Relaxed structures: Cu5Zn8 with Ga on 2 of 16 Zn sites

The cell and atoms relaxed within their starting symmetry. The learned potential PET-MAD chose the sites of any additives.

The crystal (Cu10Ga2Zn14), relaxed in r2SCAN:
{"group": "Cm", "cell": {"a": 8.769, "b": 12.423, "c": 7.52, "beta": 124.84}, "sites": [["Cu", "2a", 0.0011, 0, 0.3527], ["Cu", "2a", 0.1445, 0.5, 0.9984], ["Cu", "2a", 0.1595, 0.5, 0.6577], ["Cu", "2a", 0.3533, 0, 0.9919], ["Cu", "4b", 0.1709, 0.1712, 0.9973], ["Cu", "4b", 0.1783, 0.1772, 0.3542], ["Cu", "4b", 0.3218, 0.3216, 0.6397], ["Ga", "4b", 0.1449, 0.145, 0.6533], ["Zn", "2a", 0.2101, 0.5, 0.3636], ["Zn", "2a", 0.2125, 0, 0.2098], ["Zn", "2a", 0.3499, 0, 0.6197], ["Zn", "2a", 0.4965, 0.5, 0.7726], ["Zn", "4b", 0.0493, 0.3294, 0.7319], ["Zn", "4b", 0.3245, 0.3265, 0.2745], ["Zn", "4b", 0.393, 0.3925, 0.9993], ["Zn", "4b", 0.4706, 0.1882, 0.0135], ["Zn", "4b", 0.483, 0.138, 0.353]]}
